Relaxed crystal structures

FeGa2O4 (I41/amd), relaxed in r2SCAN+U:
{"group": "I4_1/amd", "origin": 2, "cell": {"a": 5.885, "c": 8.552}, "sites": [["Fe", "4a", 0, 0.75, 0.125], ["Ga", "8d", 0, 0, 0.5], ["O", "16h", 0, 0.0232, 0.2659]]}
